Relaxed structures from a DFT study of these cases:
- Ir in place of one Al atom in the top plane of the Al/Ni-terminated NiAl(110) surface
- Ir in place of one Al atom 2.1 Å below the Al/Ni-terminated NiAl(110) surface
- Ir in place of one Al atom 4.2 Å below the Al/Ni-terminated NiAl(110) surface

They can include metastable forms, forms that only their symmetry keeps from distorting, and reference structures, such as a clean host or a free molecule. Many lattices were held, and may come from another functional. Learned potentials proposed many of the starting structures, and made any amorphous part.

A slab (35 Al, 1 Ir and 36 Ni atoms), relaxed in rev-vdW-DF2 with the first 24 atoms held:
72
Lattice="8.6358 0 0 -2.8786 8.1419 0 0 0 23.7" pbc="T T F"
Ni 0 0 5.5
Al 6.237 0.678 5.5
Ni 3.838 1.357 5.5
Al 1.439 2.035 5.5
Ni -0.96 2.714 5.5
Al 5.277 3.392 5.5
Ni 2.879 4.071 5.5
Al 0.48 4.75 5.5
Ni -1.919 5.428 5.5
Al 4.318 6.106 5.5
Ni 1.919 6.785 5.5
Al -0.48 7.463 5.5
Al 4.318 0 7.535
Ni 1.919 0.678 7.535
Al -0.48 1.357 7.535
Ni 5.757 2.035 7.535
Al 3.358 2.714 7.535
Ni 0.959 3.392 7.535
Al -1.439 4.071 7.535
Ni 4.798 4.75 7.535
Al 2.399 5.428 7.535
Ni 0 6.106 7.535
Al -2.399 6.785 7.535
Ni 3.838 7.463 7.535
Ni 2.884 4.061 9.544
Ni 1.914 6.795 9.544
Al 6.237 0.681 9.571
Ni 3.838 1.357 9.568
Al 1.439 2.033 9.571
Ni -0.956 2.718 9.572
Al 5.28 3.393 9.573
Al 0.479 4.75 9.562
Ni -1.919 5.428 9.579
Al 4.318 6.105 9.562
Al -0.482 7.463 9.573
Ni 5.753 8.138 9.572
Al 2.399 5.428 11.544
Al 4.311 0.02 11.597
Ni 1.907 0.675 11.623
Al -0.48 1.357 11.601
Ni 5.768 2.039 11.623
Al 3.364 2.694 11.597
Ni 0.955 3.399 11.604
Al -1.439 4.077 11.61
Ni 4.796 4.757 11.616
Ni 0.001 6.099 11.616
Al 6.236 6.779 11.61
Ni 3.842 7.457 11.604
Ni 2.879 4.051 13.513
Ni 1.918 6.805 13.513
Al 1.431 2.041 13.65
Ni 7.67 2.716 13.615
Ni -1.919 5.428 13.635
Ni -2.873 8.14 13.615
Al 6.245 0.674 13.65
Ni 3.838 1.357 13.701
Al 5.272 3.401 13.657
Al 0.511 4.762 13.667
Al 4.286 6.094 13.667
Al -0.475 7.455 13.656
Ni 1.994 0.717 15.581
Ni 5.682 1.998 15.581
Ni 0.866 3.384 15.6
Ni 4.866 4.813 15.616
Ir 2.398 5.429 15.626
Ni -0.069 6.044 15.616
Ni 3.932 7.473 15.601
Al -0.48 1.357 15.755
Al 3.296 2.896 15.763
Al 7.152 4.024 15.762
Al -2.355 6.833 15.762
Al 1.502 7.961 15.763

A slab (35 Al, 1 Ir and 36 Ni atoms), relaxed in rev-vdW-DF2 with the first 24 atoms held:
72
Lattice="8.6358 0 0 -2.8786 8.1419 0 0 0 23.7" pbc="T T F"
Ni 0 0 5.5
Al 6.237 0.678 5.5
Ni 3.838 1.357 5.5
Al 1.439 2.035 5.5
Ni -0.96 2.714 5.5
Al 5.277 3.392 5.5
Ni 2.879 4.071 5.5
Al 0.48 4.75 5.5
Ni -1.919 5.428 5.5
Al 4.318 6.106 5.5
Ni 1.919 6.785 5.5
Al -0.48 7.463 5.5
Al 4.318 0 7.535
Ni 1.919 0.678 7.535
Al -0.48 1.357 7.535
Ni 5.757 2.035 7.535
Al 3.358 2.714 7.535
Ni 0.959 3.392 7.535
Al -1.439 4.071 7.535
Ni 4.798 4.75 7.535
Al 2.399 5.428 7.535
Ni 0 6.106 7.535
Al -2.399 6.785 7.535
Ni 3.838 7.463 7.535
Ni 0.015 0.011 9.544
Al 6.239 0.667 9.548
Al 4.315 6.118 9.547
Ni 1.904 6.774 9.544
Ni 3.83 1.369 9.579
Al 1.447 2.044 9.574
Ni -0.957 2.725 9.581
Al 5.277 3.392 9.566
Ni 2.876 4.06 9.581
Al 0.472 4.741 9.574
Ni -1.911 5.415 9.579
Al -0.48 7.463 9.565
Ni 5.777 1.955 11.537
Ni 4.778 4.83 11.536
Ni 1.951 0.706 11.601
Al -0.459 1.343 11.586
Ni 0.96 3.393 11.615
Al 2.378 5.442 11.586
Ni -0.031 6.079 11.601
Al -2.395 6.818 11.584
Ni 3.839 7.463 11.593
Al 1.436 8.109 11.584
Al 3.434 2.751 11.692
Al 7.121 4.034 11.692
Ni 8.633 0.002 13.631
Al 6.233 0.7 13.615
Ni 3.838 1.243 13.635
Al 1.466 2.03 13.646
Ni -0.873 2.624 13.637
Ir 5.279 3.394 13.648
Ni 2.794 4.161 13.637
Al 0.454 4.755 13.646
Ni -1.916 5.543 13.636
Al 4.324 6.084 13.614
Ni 1.924 6.783 13.631
Al -0.478 7.464 13.651
Ni 1.95 0.694 15.594
Ni 5.806 1.893 15.601
Al 3.433 2.748 15.619
Ni 0.961 3.393 15.578
Al 7.124 4.038 15.619
Ni 4.751 4.894 15.602
Ni -0.028 6.092 15.595
Ni 3.84 7.463 15.573
Al -0.45 1.343 15.813
Al 2.372 5.443 15.814
Al -2.393 6.822 15.813
Al 1.438 8.106 15.812

A slab (35 Al, 1 Ir and 36 Ni atoms), relaxed in rev-vdW-DF2 with the first 24 atoms held:
72
Lattice="8.6358 0 0 -2.8786 8.1419 0 0 0 23.7" pbc="T T F"
Ni 0 0 5.5
Al 6.237 0.678 5.5
Ni 3.838 1.357 5.5
Al 1.439 2.035 5.5
Ni -0.96 2.714 5.5
Al 5.277 3.392 5.5
Ni 2.879 4.071 5.5
Al 0.48 4.75 5.5
Ni -1.919 5.428 5.5
Al 4.318 6.106 5.5
Ni 1.919 6.785 5.5
Al -0.48 7.463 5.5
Al 4.318 0 7.535
Ni 1.919 0.678 7.535
Al -0.48 1.357 7.535
Ni 5.757 2.035 7.535
Al 3.358 2.714 7.535
Ni 0.959 3.392 7.535
Al -1.439 4.071 7.535
Ni 4.798 4.75 7.535
Al 2.399 5.428 7.535
Ni 0 6.106 7.535
Al -2.399 6.785 7.535
Ni 3.838 7.463 7.535
Ni 3.862 1.28 9.489
Ni 2.857 4.149 9.489
Ni 0.031 0.026 9.551
Al 6.254 0.669 9.562
Ni -0.959 2.714 9.564
Al 0.463 4.758 9.562
Ni 6.687 5.403 9.551
Al 4.321 6.131 9.564
Ni 1.919 6.785 9.592
Al -0.483 7.439 9.564
Al 1.516 2.069 9.653
Al 5.202 3.359 9.65
Al 4.288 0.08 11.602
Ni 1.869 0.568 11.623
Al -0.464 1.342 11.602
Ni 5.863 1.975 11.615
Ir 3.356 2.713 11.607
Ni 0.85 3.452 11.617
Al 7.177 4.084 11.602
Ni 4.844 4.856 11.62
Al 2.426 5.346 11.602
Ni 0.03 6.117 11.613
Al 6.235 6.784 11.607
Ni 3.805 7.451 11.613
Ni 0.024 0.024 13.646
Al 1.521 2.072 13.565
Ni 7.674 2.713 13.623
Al 5.191 3.353 13.564
Ni 6.689 5.401 13.646
Ni 1.917 6.784 13.594
Al 6.256 0.661 13.661
Ni 3.863 1.261 13.711
Ni 2.849 4.164 13.711
Al 0.457 4.764 13.662
Al 4.32 6.139 13.665
Al -0.485 7.428 13.667
Ni 1.908 0.696 15.556
Ni 5.752 2.053 15.553
Ni 0.961 3.372 15.553
Ni 4.805 4.729 15.556
Ni -0.019 6.094 15.604
Ni 3.854 7.473 15.603
Al -0.478 1.37 15.77
Al 3.357 2.713 15.77
Al 7.191 4.055 15.77
Al 2.391 5.447 15.79
Al 6.236 6.783 15.785
Al 1.444 8.12 15.789
